Relaxed surfaces of Cu6Zn7Al4Se8S8 (P1)

Miller indices refer to the conventional cell with roughly a = 7.8 Å, b = 7.8 Å, c = 10.9 Å, alpha = 90.0°, beta = 90.0°, gamma = 90.2°. A slab's termination, or an adsorbate's site, needn't be the most stable one. Unless it was free, the lattice is the bulk crystal's, which may come from another functional.

A (1-11) slab (12 Al, 18 Cu, 24 S, 24 Se and 21 Zn atoms), relaxed in r2SCAN with the first 41 atoms held:
99
Lattice="10.9976 0 0 -5.4946 12.2373 0 0 0 28.7319" pbc="T T F"
S 6.765 3.172 11.277
Cu -0.085 7.224 11.731
Cu 5.421 7.169 11.819
Cu 2.698 1.539 11.992
Cu 8.123 1.471 12.046
S -1.475 5.521 12.522
S 4.002 5.484 12.511
Se 1.286 11.752 12.542
Se -4.124 11.851 12.613
Zn -0.082 3.707 13.103
Zn 5.436 3.721 13.134
Cu -2.942 9.891 13.113
Zn 2.719 9.875 13.125
Cu -0.883 8.752 13.475
Se 6.826 7.916 13.639
Se 1.361 7.913 13.731
S 4.105 1.9 13.795
S 9.578 1.901 13.784
Al 2.664 5.959 14.287
Al 8.173 6.086 14.295
Al 5.423 0.129 14.413
Al -0.06 0.168 14.412
S 1.316 4.256 14.921
S 6.86 4.314 14.916
Se -1.476 10.541 15.039
Se 4.07 10.552 15.029
Zn 5.469 8.603 15.51
Zn 2.694 2.461 15.59
Zn 8.176 2.48 15.572
Zn -0.027 8.631 15.799
Se 4.016 6.723 16.08
S 1.28 0.686 16.199
S 6.772 0.7 16.169
Se -1.411 6.638 16.164
Cu -0.064 4.683 16.74
Cu 5.428 4.739 16.652
Cu 2.716 11.291 16.913
Cu -2.856 11.223 16.967
S 4.038 3.035 17.443
S 9.515 2.998 17.433
Se 6.799 9.267 17.464
Se 6.475 1.978 7.314
Se 1.018 2.003 7.413
S -1.683 7.905 7.507
S 3.773 7.875 7.532
Cu 5.22 9.394 7.841
Cu 2.657 3.429 7.946
Cu 8.165 3.255 8.012
Se 1.317 10.505 8.524
Zn 2.413 0.47 8.561
Cu 7.797 0.47 8.572
Zn 5.116 6.528 8.713
Zn -0.419 6.565 8.676
Se -4.102 10.518 8.823
S -1.315 4.404 8.993
S 4.202 4.428 9.008
Al -2.764 8.531 9.284
Al 2.606 8.716 9.317
Al 5.575 2.601 9.394
Al -0.054 2.582 9.513
S 1.387 6.837 10.024
Se 4.124 0.817 10.147
Se 9.525 0.794 10.124
S 6.879 6.819 10.078
Zn 0.065 11.033 10.482
Zn 8.152 4.931 10.711
Zn 2.632 4.956 10.699
Zn 5.425 11.149 10.785
Se -1.464 9.242 11.164
Se 4.058 9.151 11.219
S 1.281 3.17 11.275
Se 1.389 9.302 17.559
Zn -0.07 1.244 18.021
Zn 5.397 1.221 17.983
Zn -2.709 7.398 18.112
Cu 2.667 7.365 18.12
Cu 5.082 7.681 18.105
Se 1.367 5.41 18.566
Se 6.834 5.406 18.588
S -1.346 11.58 18.647
S 4.175 11.612 18.67
Al 8.254 3.546 19.246
Al 2.74 3.588 19.243
Al -0.012 9.798 19.437
Al 5.454 9.869 19.523
S 1.49 1.746 19.74
S 6.961 1.732 19.708
Zn -3.086 11.839 20.05
Zn 2.372 11.805 20.017
Zn -0.394 5.918 20.069
Se -1.501 8.02 20.108
Zn 5.064 5.929 20.157
Se 3.959 8.055 20.177
Cu -0.072 2.787 20.736
Cu 5.426 2.77 20.744
S -4.301 10.454 21.203
S 1.122 10.468 21.186
Se -1.683 4.246 21.266
Se 3.821 4.229 21.294

A (-111) slab (12 Al, 18 Cu, 24 S, 24 Se and 21 Zn atoms), relaxed in r2SCAN with the first 45 atoms held:
99
Lattice="10.9976 0 0 -5.4671 12.2344 0 0 0 28.8014" pbc="T T F"
Se -1.46 4.537 11.274
Se 3.992 4.538 11.289
S 1.348 10.492 11.304
S -4.197 10.462 11.353
Cu 4.584 2.217 11.8
Cu -2.815 6.491 11.799
Cu 2.611 6.494 11.886
Cu -0.085 12.141 11.993
Cu 5.421 12.179 12.09
Se 1.296 1.852 12.57
Se 6.828 1.925 12.627
S 4.065 8.148 12.572
S -1.407 8.157 12.58
Zn -0.061 3.766 13.128
Zn -2.818 9.934 13.194
Zn 2.664 9.93 13.168
Zn 5.44 4.015 13.277
Se 6.855 5.848 13.717
Se 1.268 5.732 13.754
S -1.475 11.766 13.833
S 4.002 11.735 13.856
Al 5.425 7.624 14.339
Al 2.642 1.294 14.431
Al -0.09 7.602 14.371
Al 8.131 1.212 14.529
Se 9.484 3.108 14.979
S 1.259 9.354 14.955
S 6.765 9.369 14.984
Se 4.056 3.126 15.097
Zn 2.701 5.086 15.611
Cu 8.038 5.086 15.591
Zn -0.082 11.156 15.637
Zn 5.436 11.19 15.645
S 1.33 0.741 16.226
Se -1.493 7.021 16.212
Se 4.052 7.02 16.197
S 6.783 0.711 16.275
Cu -0.901 4.7 16.722
Cu 2.698 8.975 16.721
Cu -2.874 8.978 16.809
Cu -0.103 2.39 16.915
Cu 5.403 2.428 17.012
Se 6.808 4.336 17.492
S -1.42 10.632 17.495
S 4.105 10.64 17.503
Se -3.992 11.718 7.52
Se 1.551 11.673 7.458
S -1.293 5.688 7.58
S 4.223 5.686 7.602
Cu -0.078 10.242 8.035
Cu 5.414 10.236 8.03
Zn 5.773 1.14 8.615
Se 1.388 3.315 8.598
Zn 0.31 1.251 8.717
Se 6.84 3.25 8.675
Zn -2.538 7.031 8.73
Zn 2.951 7.017 8.747
S -1.629 9.194 9.047
S 3.867 9.192 9.042
Al -0.114 5.017 9.296
Al 5.364 5.033 9.345
Al -2.937 10.989 9.528
Al 2.637 11.048 9.495
Se 3.951 0.625 10.066
S 1.184 6.817 10.123
S 6.687 6.821 10.099
Se 9.503 0.642 10.194
Cu 2.476 2.674 10.605
Zn 8.15 2.668 10.626
Zn -0.047 8.7 10.746
Zn 5.434 8.676 10.747
Se 1.366 4.405 17.587
Zn 2.666 0.18 18.051
Zn 8.188 0.18 18.078
Zn 5.378 6.171 18.161
Zn -0.248 6.54 18.28
Se 6.718 8.231 18.642
Se 1.311 8.411 18.643
S 3.963 2.013 18.745
S 9.452 2.078 18.701
Cu 2.172 6.175 18.992
Al -0.196 10.146 19.358
Al 5.318 10.064 19.369
Al 8.106 3.87 19.458
Al 2.748 3.738 19.665
S -4.36 11.908 19.74
S 1.181 11.892 19.823
Zn 0.209 1.812 20.102
Zn 5.779 1.823 20.093
Se -1.415 5.658 20.201
Se 4.107 5.674 20.218
Zn -2.545 7.749 20.189
Cu 3.068 8.043 20.251
Cu 2.714 10.757 20.795
Cu -2.842 10.888 20.818
S 6.977 3.24 21.221
S 1.438 3.157 21.295
Se -1.252 9.417 21.369
Se 4.42 9.486 21.479
